Relaxed point defects in LuFeO3 (Pnma)

Each is one defect in a periodic cell, named by the atoms that it adds and removes. Nearby atoms may have rearranged, and its site needn't be the most stable one. Unless it was free, the lattice is the bulk crystal's, which may come from another functional.

One Lu vacancy (Fe16Lu15O48, net moment 1 μB), relaxed in r2SCAN:
79
Lattice="0 0 -10.373 5.5526 7.5583 5.1865 0 -15.1165 0" pbc="T T T"
Fe 0.108 0.105 -10.257
Fe 0.146 -11.454 -10.234
O 0.247 -9.456 -9.749
O 0.247 -1.887 -9.742
Lu 0.412 -5.68 -7.882
Fe 2.581 0.034 -7.751
Fe 2.652 -11.469 -7.722
O 2.537 -5.815 -7.15
O 2.661 1.847 -7.156
O 1.102 -3.436 -6.887
O 1.135 -10.722 -6.757
O 0.929 -7.978 -6.676
O 1.114 -0.635 -6.738
O 3.756 -8.003 -6.286
O 3.704 -3.364 -6.325
O 3.852 -0.506 -6.205
O 3.832 4.265 -6.177
Fe 0.043 -15.051 -5.266
Fe 0.04 -11.387 -5.316
Lu 2.361 -9.409 -5.277
Lu 2.373 -1.928 -5.269
Fe 5.502 -0.041 -5.208
Fe 5.502 3.82 -5.208
Lu 3.226 -5.673 -5.055
Lu 3.197 1.897 -5.053
O 0.26 -1.909 -4.559
O 0.238 -9.385 -4.542
O 1.698 -11.777 -4.212
O 1.699 -7.073 -4.196
O 1.684 -4.263 -4.211
O 1.732 0.475 -4.221
O 4.374 -7.178 -3.721
O 4.368 -4.133 -3.735
O 4.492 0.458 -3.577
O 4.485 3.308 -3.58
O 3.008 -9.467 -3.197
O 2.991 -1.867 -3.197
Lu 0.396 -13.193 -2.751
Lu 0.431 -5.657 -2.678
Fe 2.748 -11.332 -2.579
Fe 2.845 -7.529 -2.617
Fe 2.836 -3.808 -2.619
Fe 2.734 0.008 -2.579
Lu 5.108 -1.866 -2.494
Lu 5.131 5.625 -2.487
O 2.534 -5.662 -1.956
O 2.508 1.899 -1.951
O 1.033 -10.879 -1.613
O 1.084 -8.023 -1.578
O 1.073 -3.325 -1.589
O 1.034 -0.47 -1.615
O 3.874 -8.009 -0.989
O 3.882 -3.308 -1.004
O 3.843 -0.472 -1.007
O 3.903 4.257 -1.011
O 5.29 1.841 -0.624
O 5.336 -5.653 -0.439
Lu 2.372 -9.453 -0.128
Lu 2.361 -1.864 -0.149
Fe 5.548 -0.002 0.022
Lu 3.223 -5.677 0.098
Lu 3.201 1.886 0.119
Fe 5.546 3.782 0.052
O 1.891 -11.632 0.883
O 1.852 0.338 0.871
O 1.773 -7.098 1.089
O 1.785 -4.242 1.053
O 4.589 0.453 1.516
O 4.52 -7.104 1.602
O 4.494 3.334 1.637
O 4.392 -4.223 1.653
O 3.021 -1.868 1.935
O 2.997 -9.298 1.976
Fe 2.767 -3.725 2.539
Fe 2.853 -7.534 2.561
Lu 5.131 -1.878 2.716
Lu 5.136 5.659 2.698
O 5.333 -5.663 4.532
O 5.35 1.887 4.608
